Relaxed structures: amorphous As50Sb12Te38

A learned potential made each cell by melting and quenching, and DFT then relaxed it at 0 K.

A cell of the glass, with its volume free (As50Sb12Te38), relaxed in r2SCAN+rVV10:
100
Lattice="14.6616 0 0 0 14.6616 0 0 0 14.6616" pbc="T T T"
Te 6.857 10.622 0.263
As 1.998 13.973 0.321
Te 10.109 12.274 0.53
As 2.875 10.854 0.74
Te 6.153 1.899 0.805
As 3.69 8.538 0.772
As 1.401 4.183 0.864
Te 13.956 7.472 0.986
As 9.892 2.852 1.104
Te 13.483 10.204 1.165
As 7.192 14.219 1.391
As 10.078 6.544 1.689
As 11.474 4.519 1.925
As 0.297 2.362 2.112
As 10.891 0.867 2.206
As 5.526 9.516 2.322
Te 2.396 0.735 2.484
Te 7.484 6.104 2.459
Sb 1.752 7.646 2.487
As 4.458 11.716 2.554
As 7.934 2.721 2.67
Te 13.556 13.397 3.223
As 8.658 0.395 3.255
As 1.239 10.165 3.316
Sb 3.861 4.018 3.679
Sb 12.217 10.864 3.684
Te 11.051 7.692 3.829
As 8.76 9.042 3.778
As 11.722 4.335 4.381
Te 12 1.751 4.468
Te 7.154 11.868 4.479
Te 3.481 10.461 4.681
As 7.261 7.334 4.765
As 9.307 4.185 4.857
Te 3.604 6.556 4.932
Te 5.924 2.851 5.173
Te 1.683 2.95 5.185
Te 0.855 13.768 5.176
Te 14.243 9.639 5.27
As 8.99 10.529 5.705
As 8.882 6.181 6.255
Sb 0.723 5.371 6.402
Te 11.613 13.159 6.499
Te 4.247 14.312 6.604
Te 9.203 2.717 7.071
Sb 4.202 2.303 7.461
Te 13.586 3.327 7.451
Sb 5.696 10.875 7.491
Sb 14.199 12.754 7.516
Sb 4.532 6.491 7.635
As 7.447 4.641 7.707
Te 7.846 9.133 7.768
Te 3.465 9.07 7.897
Te 8.076 13.553 7.859
Te 12.936 7.363 7.987
Sb 11.403 4.935 8.256
As 10.23 12.107 8.488
As 2.271 5.326 8.636
As 3.158 12.901 8.596
As 1.549 1.424 8.965
As 14.035 0.156 9.286
As 1.272 7.428 9.539
Te 5.915 2.186 9.754
As 8.425 5.689 9.791
As 12.44 9.165 9.881
Te 0.741 10.852 9.908
Te 5.101 11.893 10.072
Sb 8.216 0.52 10.182
As 2.872 14.568 10.405
Te 11.267 13.564 10.457
As 10.117 8.482 10.565
As 6.126 6.268 10.69
Te 0.568 3.032 10.852
Te 11.457 3.721 10.85
As 14.372 6.225 11.082
Sb 0.57 13.369 11.239
As 8.887 3.759 11.258
As 2.994 7.641 11.342
Te 6.597 8.696 11.619
As 12.064 11.423 11.801
As 2.751 4.113 11.854
As 13.295 8.249 12.067
As 9.785 10.504 12.087
Te 7.326 13.377 12.233
Te 1.802 9.784 12.342
As 11.027 7.13 12.466
As 1.554 6.134 12.75
Te 5.939 4.876 12.92
Te 12.059 0.908 13.265
As 1.613 1.082 13.254
Te 8.665 5.418 13.391
As 4.474 11.212 13.567
Te 4.388 13.875 13.806
As 7.743 8.146 13.927
As 3.039 2.885 14.01
As 10.139 8.918 13.974
As 14.115 4.322 14.107
Sb 12.623 12.869 14.069
As 8.847 14.376 14.219
As 14.21 1.939 14.38

A cell of the glass, with its volume free (As50Sb12Te38), relaxed in r2SCAN+rVV10:
100
Lattice="14.5176 0 0 0 14.5176 0 0 0 14.5176" pbc="T T T"
Sb 10.183 13.043 0.06
As 5.155 2.847 0.177
Sb 7.251 10.966 0.171
Te 0.833 14.007 0.297
As 3.43 8.667 0.433
Te 12.342 11.182 0.534
As 11.076 7.224 0.648
As 13.444 4.618 0.827
As 9.022 5.862 0.999
As 0.784 6.203 1.145
Te 11.454 0.892 1.201
As 2.091 2.653 1.161
Te 1.292 10.012 1.212
As 2.978 12.695 1.205
Te 5.044 14.377 1.65
As 2.694 4.903 1.964
Te 5.333 9.769 1.953
As 8.65 12.202 2.145
Te 8.276 2.307 2.515
As 10.142 10.289 2.723
Sb 12.877 13.047 2.682
Te 13.113 3.276 3.045
Sb 14.081 8.386 2.959
As 0.95 2.098 3.417
As 6.129 3.473 3.43
Sb 8.484 6.533 3.547
As 1.576 4.445 4.147
Te 11.167 6.132 4.233
Te 0.566 12.233 4.209
As 4.346 2.035 4.337
Te 8.165 9.309 4.32
Te 8.707 0.381 4.441
As 11.41 11.575 4.45
Te 1.587 7.646 4.77
As 13.465 10.236 4.927
As 5.066 5.841 5.143
Te 3.336 10.034 5.147
Te 5.3 12.376 5.079
As 7.13 4.465 5.482
Te 12.411 0.48 5.606
As 3.482 3.949 5.701
Sb 5.569 0.671 6.334
Sb 10.759 8.2 6.285
Te 0.042 1.933 6.437
Sb 8.81 12.063 6.36
Sb 9.993 1.839 6.528
Te 13.035 4.966 7.075
As 6.339 11.542 7.333
Te 2.121 11.244 7.355
Te 4.796 6.871 7.537
As 3.202 0.004 7.594
Te 8.89 6.52 7.625
As 6.978 8.339 7.624
Te 6.698 3.003 7.652
Te 14.36 8.725 8.045
As 12.19 11.641 7.991
As 9.458 14.193 8.007
As 12.231 7.154 8.34
Te 9.897 10.45 8.435
As 0.34 4.542 8.908
As 6.317 13.501 8.921
As 11.765 13.934 8.861
Te 3.052 2.212 8.966
As 3.97 10.908 9.195
Te 1.532 6.812 9.339
As 3.993 13.374 9.703
As 13.277 10.489 9.887
As 12.677 2.316 10.081
Te 10.087 3.153 10.145
Te 0.295 12.719 10.204
As 7.085 5.914 10.335
Te 6.544 8.459 10.261
Te 1.138 1.205 10.699
Sb 8.718 0.538 10.796
As 13.441 4.534 10.943
Te 7.375 12.154 10.904
Sb 4.703 4.936 11.059
As 5.67 2.406 11.216
As 10.401 7.126 11.227
Te 2.544 9.611 11.163
As 10.993 13.677 11.234
Te 10.185 9.608 12.026
As 12.537 0.913 12.117
As 1.04 4.211 12.28
As 8.584 5.828 12.288
Te 13.693 7.981 12.763
Te 3.787 1.527 12.871
As 11.814 6.19 13.031
Sb 0.727 11.673 12.986
As 4.319 10.026 13.06
As 7.134 2.972 13.192
As 1.33 6.532 13.274
As 3.321 12.29 13.278
Te 10.82 2.455 13.412
As 8.356 0.805 13.515
Te 6.186 13.539 13.664
Te 4.616 5.346 13.842
As 7.612 7.314 14.023
As 0.15 2.881 14.16
As 9.461 8.934 14.402

A cell of the glass, with its volume free (As50Sb12Te38), relaxed in r2SCAN+rVV10:
100
Lattice="14.5554 0 0 0 14.5554 0 0 0 14.5554" pbc="T T T"
Te 4.562 0.1 0.091
As 10.321 12.251 0.073
As 8.73 14.084 0.572
As 5.101 2.563 1.076
As 0.252 5.332 1.068
Te 5.188 8.487 1.158
Sb 2.332 9.948 1.194
Te 8.138 5.902 1.29
Te 14.276 11.197 1.502
Sb 1.281 13.58 1.741
Sb 5.197 5.721 1.758
As 6.973 12.791 1.8
As 2.817 2.257 2.058
As 2.409 6.028 2.14
As 13.719 7.361 2.06
Te 10.872 3.71 2.224
As 7.851 10.5 2.37
As 11.235 12.487 2.41
As 10.004 0.111 2.703
As 1.394 8.121 2.959
Te 6.653 1.921 3.12
Te 14.257 3.811 3.175
Te 3.202 12.12 3.305
Te 13.968 0.31 3.394
As 2.272 4.094 3.721
Sb 8.276 4.233 3.65
Te 9.96 8.016 3.883
As 9.5 11.515 3.903
As 8.089 13.571 3.909
Te 6.047 10.216 4.307
Te 5.499 5.808 4.505
Te 13.231 12.75 5.048
As 10.78 5.92 5.312
Te 4.484 14.157 5.285
Sb 11.71 1.963 5.524
Sb 11.157 9.689 5.81
Te 8.937 1.961 5.922
Te 1.283 1.882 6.192
Sb 3.291 7.96 6.232
Te 0.966 9.793 6.219
Sb 6.48 12.274 6.218
Te 1.34 5.933 6.387
Te 12.563 7.315 6.62
As 7.555 7.831 6.715
As 8.798 5.696 6.815
Sb 2.419 12.78 6.999
As 12.711 14.445 7.001
Sb 3.141 3.839 7.147
Te 12.383 3.661 7.671
Te 9.098 9.698 7.784
Te 10.367 13.665 7.791
Te 4.505 10.98 7.883
Te 4.959 0.968 8.088
As 14.071 9.83 8.405
As 6.671 4.051 8.526
As 8.473 2.293 8.622
Te 4.183 6.847 8.726
Sb 0.799 1.252 8.968
As 9.803 6.013 9.001
As 6.632 7.806 9.048
As 0.425 12.006 9.196
As 3.005 14.243 9.236
As 10.421 3.652 9.439
As 11.339 11.837 9.434
Te 1.972 3.67 9.754
As 0.733 8.125 9.761
Te 7.651 12.614 9.859
As 7.615 5.743 10.102
As 5.328 2.867 10.312
As 13.137 13.273 10.346
Te 12.977 7.038 10.507
As 2.068 11.505 10.98
As 9.793 12.39 11.31
Te 7.544 1.867 11.484
Te 10.667 0.312 11.803
As 4.598 9.3 11.812
As 0.744 9.555 11.789
Te 6.288 13.725 12.029
As 1.181 0.491 12.146
Te 10.194 8.645 12.124
Te 13.571 3.25 12.172
Te 5.013 5.029 12.257
As 13.308 12.093 12.535
Te 2.383 5.919 12.709
As 3.35 1.559 12.809
As 11.129 4.059 12.789
As 13.902 6.609 12.952
As 1.134 12.71 12.955
As 2.614 8.562 13.079
Sb 6.413 7.844 13.207
Te 8.077 10.098 13.244
Te 4.893 11.393 13.355
As 12.065 13.873 13.817
Te 7.899 3.791 13.867
As 14.514 1.609 14.029
As 1.997 3.037 14.392
As 12.073 5.701 14.354
As 10.204 2.53 14.537
As 10.915 7.898 14.531
As 13.31 8.605 14.46

A cell of the glass, with its volume free (As50Sb12Te38), relaxed in r2SCAN+rVV10:
100
Lattice="14.469 0 0 0 14.469 0 0 0 14.469" pbc="T T T"
Te 10.694 14.039 0.081
As 1.528 1.959 0.458
As 12.418 2.897 0.479
Sb 13.62 6.493 0.494
As 10.597 10.559 1.048
Sb 0.411 14.035 1.011
Te 4.164 5.29 1.204
As 6.868 11.221 1.206
As 6.472 8.792 1.331
Sb 6.271 3.301 1.48
Te 8.043 0.332 1.577
As 10.455 3.915 1.718
As 12.441 0.846 1.805
As 3.447 1.614 2.032
As 13.861 4.283 1.958
Te 10.829 8.078 2.025
As 12.66 11.219 2.382
As 8.893 11.46 2.629
As 5.293 12.198 2.892
Te 1.969 10.071 2.955
As 7.719 4.969 3.061
Sb 2.623 3.869 3.298
As 11.963 5.108 3.312
Te 1.539 7.328 3.353
Sb 10.01 2.011 3.611
Sb 5.496 6.312 3.812
As 12.462 9.16 3.816
Sb 2.766 14.28 3.895
As 13.597 1.675 3.998
Te 11.351 12.873 3.988
As 8.579 9.689 4.344
As 7.017 13.246 4.362
As 5.101 10.319 4.544
As 7.847 3.178 4.764
As 12.022 3.289 5.031
As 4.479 4.221 5.191
As 9.061 6.492 5.265
Te 5.188 0.418 5.381
As 1.447 11 5.362
As 13.259 14.068 5.379
Te 1.465 1.899 5.467
As 3.104 7.654 5.453
As 10.812 9.948 5.517
As 7.11 11.118 5.807
Te 0.474 5.171 6.151
As 3.758 11.623 6.152
As 9.168 4.34 6.532
Te 6.826 7.231 6.59
Te 11.081 7.44 6.555
Sb 11.33 0.894 6.783
As 3.02 5.562 6.753
As 1.596 8.994 6.895
Te 9.437 13.25 6.95
Te 12.934 11.399 7.669
Te 7.723 0.789 7.8
As 7.103 4.855 7.863
As 3.784 9.797 7.855
Te 3.12 1.656 8.084
As 14.016 3.707 8.157
As 13.012 8.909 8.58
Te 9.159 9.888 8.837
Te 14.422 13.189 9.236
Te 12.31 0.618 9.403
As 1.629 3.299 9.505
As 13.503 5.733 9.502
As 6.536 11.794 9.522
As 2.709 11.262 9.555
Te 1.453 6.82 9.658
Sb 10.216 12.385 9.782
Te 5.327 2.392 9.921
Te 10.54 3.633 9.966
Te 4.394 13.201 10.012
Te 8.317 5.562 10.111
As 11.023 8.519 10.08
As 0.4 9.144 10.212
Te 5.702 7.544 10.508
As 7.928 13.614 10.459
Te 0.65 1.451 11.212
As 3.175 9.842 11.532
As 7.025 10.198 11.466
Sb 13.18 4.297 11.794
Te 3.983 3.818 11.915
Te 11.731 10.163 12.014
Sb 7.606 2.045 12.123
As 13.625 8.364 12.231
Te 10.464 1.649 12.28
As 1.464 11.378 12.607
Te 8.702 12.032 12.571
Sb 3.046 1.234 12.815
As 5.041 10.806 12.876
As 5.929 6.988 13.021
Te 1.042 5.493 13.113
Te 13.304 13.457 13.201
Te 11.382 5.92 13.289
Te 8.189 8.29 13.839
Te 6.291 0.243 13.867
Te 7.984 4.162 13.914
As 4.554 8.749 14.208
Te 0.407 9.582 14.207
Te 2.88 12.596 14.424

A cell of the glass, with its volume free (As50Sb12Te38), relaxed in r2SCAN+rVV10:
100
Lattice="14.5882 0 0 0 14.5882 0 0 0 14.5882" pbc="T T T"
Te 1.639 4.975 0.509
As 5.107 0.473 0.665
As 3.277 7.942 0.727
Te 5.388 6.411 0.896
Te 12.832 0.866 0.998
As 4.069 10.332 1.031
Te 9.204 3.287 1.091
Sb 9.192 0.401 1.25
As 2.23 1.764 1.645
As 12.864 11.005 1.58
Te 10.342 11.65 1.735
As 7.134 8.135 1.765
Te 10.72 7.758 2
As 4.048 13.388 2.182
As 6.776 0.759 2.478
As 0.561 3.444 2.529
As 2.049 10.504 2.535
As 4.048 3.205 2.6
Sb 11.644 5.125 2.842
As 12.95 8.858 2.846
As 5.513 9.651 2.924
As 7.255 11.414 2.866
Sb 13.809 13.622 3.169
Te 2.252 8.009 3.392
As 2.549 0.198 3.567
As 5.972 13.35 3.762
As 2.351 4.477 3.948
Sb 7.752 4.286 4.236
Te 13.955 5.943 4.202
Te 9.726 0.642 4.332
Sb 11.156 12.737 4.308
As 6.825 6.85 4.433
As 4.232 1.712 4.624
As 2.952 11.503 4.657
Te 13.724 1.48 4.76
Te 12.121 9.684 5.207
Te 10.239 5.022 5.309
Te 8.978 8.149 5.372
Te 7.885 10.768 5.377
Te 0.554 12.166 5.552
As 2.295 2.754 5.814
As 2.59 9.357 5.832
Te 5.063 6.284 6.317
Sb 7.09 0.588 6.522
Sb 14.054 8.068 6.565
Te 6.917 3.434 6.789
As 4.789 8.818 6.859
Sb 13.651 4.234 6.958
Sb 0.167 0.229 7.142
Sb 11.045 1.246 7.17
Te 12.315 13.338 7.508
Te 4.407 0.288 7.678
As 3.346 3.928 7.768
As 2.261 10.487 8.102
Te 1.299 5.563 8.159
Te 12.319 6.474 8.163
Te 8.836 0.223 8.728
Sb 8.136 6.253 8.732
Te 5.407 11.801 8.662
Te 14.438 9.952 8.795
Te 13.199 2.251 9.037
As 3.497 8.51 8.954
As 8.83 10.105 9.406
As 2.409 2.532 9.642
Te 9.653 4.181 9.924
Te 5.686 5.49 10.014
As 11.197 10.833 10.041
Te 2.077 12.934 9.979
As 4.584 1.442 10.086
As 5.353 9.614 10.178
As 6.692 13.169 10.45
As 9.007 7.96 10.621
Te 12.223 8.613 11.055
As 2.728 4.38 11.331
As 7.936 11.236 11.417
As 3.265 0.033 11.659
As 6.855 3.888 11.75
Te 13.333 14.039 11.728
As 0.355 11.981 11.841
As 0.723 8.047 11.907
Te 10.277 12.398 11.935
As 13.982 5.887 11.981
As 10.138 5.467 12.205
As 4.965 12.895 12.205
Sb 6.894 7.724 12.261
Te 3.913 10.357 12.288
Te 3.192 7.423 12.592
As 0.733 3.967 12.837
Te 4.506 3.225 12.93
Te 8.05 0.442 13.083
As 7.931 5.507 13.361
As 11.309 8.147 13.603
Te 11.113 3.445 13.655
As 0.111 0.52 13.798
As 12.848 10.143 13.801
Te 7.782 9.589 14.228
Te 1.342 12.76 14.211
As 6.412 13.295 14.156
As 13.21 6.59 14.263
As 0.141 8.586 14.28

A cell of the glass, with its volume free (As50Sb12Te38), relaxed in r2SCAN+rVV10:
100
Lattice="14.6 0 0 0 14.6 0 0 0 14.6" pbc="T T T"
Sb 1.808 0.939 0.457
Te 8.274 4.371 0.49
As 11.823 1.448 0.829
As 10.866 3.759 0.844
Te 14.132 13.595 0.91
Te 6.171 6.691 1.175
As 1.453 11.235 1.334
As 7.663 12.902 1.438
As 7.717 10.424 1.495
Te 3.707 13.767 1.693
Te 3.81 9.716 1.843
Te 10.192 7.584 1.862
Te 13.994 5.588 2.04
As 0.915 7.729 2.01
As 10.133 10.182 2.146
As 14.182 9.778 2.236
As 9.901 1.134 2.441
Sb 4.918 3.17 2.579
As 13.321 2.24 2.656
Te 4.009 5.855 2.729
As 10.282 13.407 3.019
As 10.831 4.501 3.233
As 8.309 4.556 3.154
As 7.97 7.035 3.169
As 14.211 0.036 3.404
As 1.684 12.226 3.606
Te 6.475 13.541 3.675
Te 2.75 1.848 3.758
As 11.312 2.258 4.152
As 3.704 10.865 4.199
As 0.148 10.462 4.586
Te 9.54 10.233 4.735
Te 12.3 13.387 4.732
As 8.78 13.47 5
As 1.374 3.69 5.06
As 2.171 9.17 5.294
As 12.93 7.805 5.363
Te 8.46 1.454 5.542
As 10.414 7.827 5.478
Te 5.727 7.565 6.011
Te 14.338 1.968 6.15
Te 12.711 5.316 6.237
Te 5.081 3.837 6.275
Te 3.57 14.089 6.51
Te 6.406 10.17 6.777
As 2.676 3.667 7.198
Sb 1.938 6.261 7.322
As 13.765 8.982 7.398
Te 2.526 10.69 7.498
Te 14.244 13.006 7.553
Sb 5.729 1.114 7.699
Sb 10.338 1.681 7.689
As 11.756 10.444 7.655
Te 8.645 4.815 7.837
Te 10.16 8.403 8.001
Sb 1.476 0.581 8.063
As 10.283 13.632 8.071
As 14.223 5.317 8.384
Sb 6.081 5.936 8.393
Te 6.727 13.061 8.631
As 4.942 9.569 8.906
As 8.23 2.566 9.115
As 13.361 7.427 9.305
As 12.374 13.598 9.403
As 0.752 10.56 9.574
Te 2.961 6.706 9.9
Te 7.219 8.328 9.87
Te 4.316 1.99 10.032
As 12.029 11.193 10.035
As 3.418 12.784 10.044
As 8.917 13.617 10.099
As 0.816 8.203 10.49
As 9.584 11.232 10.582
As 5.399 11.369 10.554
Te 11.365 4.609 10.875
Sb 13.097 2.021 11.082
As 1.969 11.464 11.576
Sb 9.167 3.115 11.662
Te 6.563 4.845 11.669
Te 0.008 13.951 11.701
As 4.154 14.484 11.657
Te 1.165 4.633 11.877
Te 10.896 0.604 12.004
As 6.251 7.391 12.098
Te 10.4 7.849 12.133
Te 3.86 9.725 12.267
As 1.994 0.873 12.354
As 14.358 7.768 12.826
As 9.789 11.654 13.036
Te 13.678 10.271 13.219
Sb 14.174 3.009 13.605
As 8.199 7.946 13.562
As 7.723 10.423 13.604
Te 2.806 5.705 13.808
As 11.15 9.719 13.813
Sb 12.595 5.352 14.128
Te 6.71 1.097 14.219
Te 4.446 2.702 14.325
As 1.735 8.095 14.271
Sb 5.552 13.096 14.283
